Relaxed structures from a DFT study of the Al-terminated θ-CuAl2(110) / Si-terminated fluorite CoSi2(111) junction

They can include metastable forms and reference structures, such as a clean host or a free molecule. Learned potentials proposed many of the starting structures, and made any amorphous part.

The stack (40 Al, 27 Co, 24 Cu and 54 Si atoms), relaxed in r2SCAN under constraints:
145
Lattice="9.7716 0 0 -4.8858 8.5497 0 0 0 36" pbc="T T F"
Al 2.443 2.913 6.5
Al 7.329 2.913 6.5
Al 0 7.188 6.5
Al 4.886 7.188 6.5
Cu 1.221 0.776 7.244
Cu 3.664 0.776 7.244
Cu 6.107 0.776 7.244
Cu 8.55 0.776 7.244
Cu -1.221 5.051 7.244
Cu 1.221 5.051 7.244
Cu 3.664 5.051 7.244
Cu 6.107 5.051 7.244
Al 0 2.913 7.989
Al 4.886 2.913 7.989
Al -2.443 7.188 7.989
Al 2.443 7.188 7.989
Al 2.443 1.553 9.344
Al 7.329 1.553 9.344
Al -2.443 4.274 9.344
Al 2.443 4.274 9.344
Al 0 5.828 9.344
Al 4.886 5.828 9.344
Al -4.886 8.549 9.344
Al 0 8.549 9.344
Al 0 2.913 10.699
Al 4.886 2.913 10.699
Al -2.443 7.188 10.699
Al 2.443 7.188 10.699
Cu 1.207 0.745 11.423
Cu 8.546 0.747 11.418
Cu 3.659 0.771 11.403
Cu 6.106 0.787 11.441
Cu -1.216 5.056 11.421
Cu 1.228 5.056 11.435
Cu 3.68 5.057 11.464
Cu 6.112 5.076 11.46
Al 2.431 2.901 12.063
Al 7.334 2.933 12.072
Al -0.003 7.185 12.102
Al 4.906 7.179 12.33
Al -0.003 1.583 13.409
Al 2.428 8.442 13.445
Al 2.422 0.016 13.481
Al 4.843 1.536 13.457
Al 0.016 4.434 13.551
Al 4.945 4.448 13.608
Al 2.494 5.733 13.586
Al -2.441 5.878 13.58
Al 2.548 2.958 14.701
Al 7.347 3.055 14.729
Al -0.033 7.168 14.742
Al 4.89 7.074 15.066
Cu 8.558 0.776 15.426
Cu 3.598 0.763 15.52
Cu -0.082 2.925 15.519
Cu 4.966 2.912 15.554
Cu 1.405 4.902 15.681
Cu -1.161 5.221 15.681
Al 6.161 0.721 15.756
Cu 2.449 7.111 15.823
Al 1.16 0.827 15.904
Cu 6.161 5.118 15.94
Al 3.807 4.953 16.656
Al -2.455 7.311 16.66
Si 1.321 2.784 17.429
Si 7.599 3.754 17.392
Si 0.512 6.268 17.438
Si 4.67 1.448 17.545
Si 3.437 8.52 17.589
Co 2.546 0.903 17.95
Co -0.802 2.104 17.953
Co 5.391 3.554 18.015
Co -1.568 5.777 18.138
Co 1.248 8.339 18.082
Co 2.003 4.717 18.178
Si 0.57 0.502 18.905
Si 6.828 1.837 18.857
Si 3.323 3.01 18.898
Si -0.133 4.191 18.914
Si 6.146 5.444 18.941
Si 2.619 6.69 18.947
Si -0.899 7.862 18.874
Si 2.649 0.961 20.349
Si -0.826 2.178 20.35
Si 5.441 3.424 20.364
Si -1.538 5.836 20.418
Si 4.749 7.074 20.396
Si 1.234 8.297 20.406
Si 1.951 4.63 20.457
Co 0.547 0.54 21.145
Co 6.837 1.791 21.133
Co 3.348 2.975 21.159
Co -0.151 4.195 21.178
Co 6.111 5.452 21.193
Co 2.669 6.682 21.184
Co -0.863 7.886 21.158
Si 8.215 0.174 22
Si 4.74 1.359 21.986
Si 1.242 2.563 21.986
Si 7.512 3.809 21.986
Si 4.018 5.013 22.006
Si 0.546 6.25 21.98
Si -2.953 7.478 22.008
Si 0.546 0.549 23.488
Si 6.828 1.771 23.488
Si 3.338 2.992 23.488
Si -0.152 4.213 23.488
Si 6.13 5.435 23.488
Si 2.64 6.656 23.488
Si -0.85 7.878 23.488
Co 8.217 0.138 24.284
Co 4.727 1.359 24.284
Co 1.237 2.58 24.284
Co 7.519 3.802 24.284
Co 4.029 5.023 24.284
Co 0.539 6.244 24.284
Co -2.95 7.466 24.284
Si 2.627 0.947 25.08
Si -0.863 2.169 25.08
Si 5.418 3.39 25.08
Si 1.929 4.611 25.08
Si -1.561 5.833 25.08
Si 4.72 7.054 25.08
Si 1.231 8.276 25.08
Si 8.215 0.136 26.588
Si 4.725 1.358 26.588
Si 1.235 2.579 26.588
Si 7.517 3.8 26.588
Si 4.027 5.022 26.588
Si 0.537 6.243 26.588
Si -2.953 7.465 26.588
Co 2.624 0.946 27.384
Co -0.865 2.167 27.384
Co 5.416 3.389 27.384
Co 1.926 4.61 27.384
Co -1.563 5.832 27.384
Co 4.718 7.053 27.384
Co 1.228 8.274 27.384
Si 0.524 0.534 28.18
Si 6.805 1.756 28.18
Si 3.316 2.977 28.18
Si -0.174 4.198 28.18
Si 6.107 5.42 28.18
Si 2.618 6.641 28.18
Si -0.872 7.863 28.18

The stack (38 Al, 28 Co, 23 Cu and 56 Si atoms), relaxed in r2SCAN under constraints:
145
Lattice="9.7716 0 0 -4.8858 8.5497 0 0 0 36" pbc="T T F"
Al 2.443 2.913 6.5
Al 7.329 2.913 6.5
Al 0 7.188 6.5
Al 4.886 7.188 6.5
Cu 1.221 0.776 7.244
Cu 3.664 0.776 7.244
Cu 6.107 0.776 7.244
Cu 8.55 0.776 7.244
Cu -1.221 5.051 7.244
Cu 1.221 5.051 7.244
Cu 3.664 5.051 7.244
Cu 6.107 5.051 7.244
Al 0 2.913 7.989
Al 4.886 2.913 7.989
Al -2.443 7.188 7.989
Al 2.443 7.188 7.989
Al 2.443 1.553 9.344
Al 7.329 1.553 9.344
Al -2.443 4.274 9.344
Al 2.443 4.274 9.344
Al 0 5.828 9.344
Al 4.886 5.828 9.344
Al -4.886 8.549 9.344
Al 0 8.549 9.344
Al 0 2.913 10.699
Al 4.886 2.913 10.699
Al -2.443 7.188 10.699
Al 2.443 7.188 10.699
Cu 3.654 0.764 11.448
Cu 6.128 0.821 11.414
Cu 8.575 0.822 11.43
Cu 1.195 5.02 11.37
Cu 6.128 5.039 11.449
Cu 3.647 5.064 11.39
Cu 1.226 0.75 11.45
Cu -1.236 5.037 11.497
Al 0.026 7.187 12.017
Al 2.41 2.914 12.133
Al 4.902 7.176 12.142
Al 7.346 2.914 12.364
Al 7.355 0.022 13.397
Al 4.816 4.308 13.383
Al 2.378 5.757 13.424
Al 4.85 1.458 13.466
Al 2.468 0.109 13.597
Al 0.084 1.576 13.561
Al 0.037 4.255 13.557
Al -2.467 5.618 13.643
Al 0.032 7.087 14.639
Al 5.09 7.285 14.821
Al 2.426 2.864 14.865
Cu 5.066 2.994 15.338
Al 7.844 3.006 15.38
Cu 2.554 7.197 15.399
Cu 8.594 0.705 15.468
Cu 1.251 5.095 15.608
Cu -2.262 7.18 15.584
Cu 1.345 0.861 15.735
Al 6.014 0.775 15.772
Al 3.79 5.067 15.757
Cu 6.395 4.97 16.025
Si -0.954 5.312 16.465
Si 3.108 0.194 17.358
Si -0.448 1.648 17.397
Si 2.255 3.897 17.431
Si 5.963 2.771 17.485
Si 5.227 6.457 17.464
Si 1.593 7.476 17.492
Co -1.689 3.607 17.899
Co 4.427 4.384 18.012
Co -2.306 6.507 18.022
Co 3.753 8.042 17.993
Co 5.232 0.726 18.086
Co 1.693 1.808 18.087
Co 0.686 5.479 18.102
Si 7.326 1.146 18.878
Si 3.775 2.313 18.867
Si 2.991 5.966 18.869
Si -3.839 8.341 18.871
Si 0.325 3.432 18.954
Si 6.475 4.758 18.992
Si -0.401 7.279 18.956
Si 5.177 0.689 20.42
Si 1.689 1.865 20.408
Si 7.963 3.153 20.385
Si 4.431 4.34 20.397
Si 0.945 5.55 20.426
Si -2.501 6.754 20.404
Si 3.77 7.995 20.363
Co 7.293 1.111 21.131
Co 3.054 5.977 21.138
Co -3.9 8.374 21.143
Co 3.778 2.314 21.163
Co 0.28 3.497 21.192
Co 6.546 4.737 21.202
Co -0.416 7.204 21.201
Si 3.077 0.282 21.996
Si -0.39 1.46 21.997
Si 5.879 2.706 22.004
Si 2.38 3.94 21.994
Si -1.107 5.153 21.999
Si 5.154 6.374 21.997
Si 1.703 7.627 21.986
Si 7.269 1.081 23.493
Si 3.78 2.303 23.493
Si 0.29 3.524 23.493
Si 6.571 4.746 23.493
Si 3.082 5.967 23.493
Si -0.408 7.188 23.493
Si -3.898 8.41 23.493
Co 3.088 0.272 24.289
Co -0.401 1.493 24.289
Co 5.88 2.714 24.289
Co 2.39 3.936 24.289
Co -1.099 5.157 24.289
Co 5.182 6.379 24.289
Co 1.693 7.6 24.289
Si 5.189 0.683 25.085
Si 1.699 1.905 25.085
Si 7.981 3.126 25.085
Si 4.491 4.347 25.085
Si 1.001 5.569 25.085
Si -2.488 6.79 25.085
Si 3.793 8.012 25.085
Si 3.091 0.273 26.593
Si -0.399 1.494 26.593
Si 5.882 2.716 26.593
Si 2.393 3.937 26.593
Si -1.097 5.158 26.593
Si 5.185 6.38 26.593
Si 1.695 7.601 26.593
Co 5.191 0.685 27.389
Co 1.702 1.906 27.389
Co 7.983 3.127 27.389
Co 4.493 4.349 27.389
Co 1.004 5.57 27.389
Co -2.486 6.792 27.389
Co 3.795 8.013 27.389
Si 7.292 1.096 28.185
Si 3.802 2.318 28.185
Si 0.312 3.539 28.185
Si 6.594 4.76 28.185
Si 3.104 5.982 28.185
Si -0.386 7.203 28.185
Si -3.875 8.425 28.185

One of the parted halves (40 Al and 24 Cu atoms), relaxed in r2SCAN with the first 28 atoms held:
64
Lattice="9.7716 0 0 -4.8858 8.5497 0 0 0 36" pbc="T T F"
Al 2.443 2.913 6.5
Al 7.329 2.913 6.5
Al 0 7.188 6.5
Al 4.886 7.188 6.5
Cu 1.221 0.776 7.244
Cu 3.664 0.776 7.244
Cu 6.107 0.776 7.244
Cu 8.55 0.776 7.244
Cu -1.221 5.051 7.244
Cu 1.221 5.051 7.244
Cu 3.664 5.051 7.244
Cu 6.107 5.051 7.244
Al 0 2.913 7.989
Al 4.886 2.913 7.989
Al -2.443 7.188 7.989
Al 2.443 7.188 7.989
Al 2.443 1.553 9.344
Al 7.329 1.553 9.344
Al -2.443 4.274 9.344
Al 2.443 4.274 9.344
Al 0 5.828 9.344
Al 4.886 5.828 9.344
Al -4.886 8.549 9.344
Al 0 8.549 9.344
Al 0 2.913 10.699
Al 4.886 2.913 10.699
Al -2.443 7.188 10.699
Al 2.443 7.188 10.699
Cu 1.221 0.775 11.416
Cu 3.664 0.775 11.422
Cu 6.107 0.776 11.416
Cu 8.55 0.776 11.422
Cu -1.221 5.051 11.416
Cu 1.221 5.051 11.422
Cu 3.664 5.05 11.415
Cu 6.107 5.051 11.422
Al 2.443 2.913 12.188
Al 7.329 2.913 12.188
Al 0.001 7.188 12.188
Al 4.885 7.188 12.187
Al 2.439 0.022 13.492
Al 7.325 0.023 13.491
Al 0.004 1.528 13.492
Al 4.889 1.528 13.492
Al -0.003 4.296 13.491
Al 4.883 4.297 13.49
Al -2.439 5.804 13.491
Al 2.446 5.803 13.49
Al 2.443 2.911 14.941
Al 7.329 2.912 14.94
Al 0.001 7.187 14.94
Al 4.885 7.187 14.94
Cu 1.221 0.774 15.583
Cu 3.665 0.774 15.582
Cu 6.108 0.774 15.581
Cu 8.55 0.775 15.58
Cu -1.221 5.049 15.581
Cu 1.222 5.049 15.58
Cu 3.664 5.049 15.579
Cu 6.107 5.05 15.579
Al 0.001 2.912 16.018
Al 4.886 2.912 16.018
Al -2.442 7.186 16.017
Al 2.443 7.187 16.017

One of the parted halves (28 Co and 56 Si atoms), relaxed in r2SCAN with the first 42 atoms held:
84
Lattice="9.7716 0 0 -4.8858 8.5497 0 0 0 36" pbc="T T F"
Si 3.032 1.009 24.673
Si -0.458 2.23 24.673
Si 5.824 3.452 24.673
Si 2.334 4.673 24.673
Si -1.156 5.894 24.673
Si 5.126 7.116 24.673
Si 1.636 8.337 24.673
Co 0.931 0.597 25.469
Co 7.213 1.818 25.469
Co 3.723 3.04 25.469
Co 0.233 4.261 25.469
Co 6.515 5.483 25.469
Co 3.025 6.704 25.469
Co -0.465 7.925 25.469
Si 8.602 0.185 26.265
Si 5.112 1.407 26.265
Si 1.622 2.628 26.265
Si -1.868 3.85 26.265
Si 4.414 5.071 26.265
Si 0.924 6.292 26.265
Si -2.566 7.514 26.265
Si 0.929 0.596 27.773
Si 7.21 1.817 27.773
Si 3.721 3.039 27.773
Si 0.231 4.26 27.773
Si 6.512 5.481 27.773
Si 3.023 6.703 27.773
Si -0.467 7.924 27.773
Co 8.6 0.184 28.569
Co 5.11 1.406 28.569
Co 1.62 2.627 28.569
Co -1.87 3.848 28.569
Co 4.412 5.07 28.569
Co 0.922 6.291 28.569
Co -2.568 7.512 28.569
Si 3.009 0.994 29.365
Si -0.481 2.215 29.365
Si 5.801 3.437 29.365
Si 2.311 4.658 29.365
Si -1.179 5.879 29.365
Si 5.103 7.101 29.365
Si 1.613 8.322 29.365
Si 0.955 0.608 18.588
Si 7.235 1.829 18.587
Si 3.745 3.05 18.588
Si 0.256 4.273 18.588
Si 6.538 5.493 18.588
Si 3.047 6.715 18.587
Si -0.443 7.936 18.589
Co 8.625 0.199 19.275
Co 5.135 1.421 19.277
Co 1.645 2.642 19.275
Co -1.845 3.863 19.275
Co 4.437 5.085 19.276
Co 0.947 6.306 19.276
Co -2.543 7.527 19.277
Si 3.035 1.01 20.069
Si -0.454 2.231 20.069
Si 5.828 3.453 20.069
Si 2.338 4.674 20.069
Si -1.152 5.895 20.069
Si 5.129 7.117 20.069
Si 1.64 8.339 20.069
Si 8.627 0.199 21.572
Si 5.137 1.42 21.573
Si 1.647 2.642 21.572
Si -1.843 3.863 21.572
Si 4.439 5.084 21.572
Si 0.949 6.306 21.572
Si -2.54 7.527 21.573
Co 3.035 1.009 22.375
Co -0.454 2.23 22.375
Co 5.828 3.452 22.375
Co 2.338 4.673 22.374
Co -1.152 5.894 22.375
Co 5.129 7.116 22.374
Co 1.64 8.337 22.375
Si 0.933 0.597 23.157
Si 7.215 1.819 23.157
Si 3.725 3.04 23.157
Si 0.235 4.261 23.157
Si 6.517 5.483 23.157
Si 3.027 6.704 23.157
Si -0.463 7.926 23.157
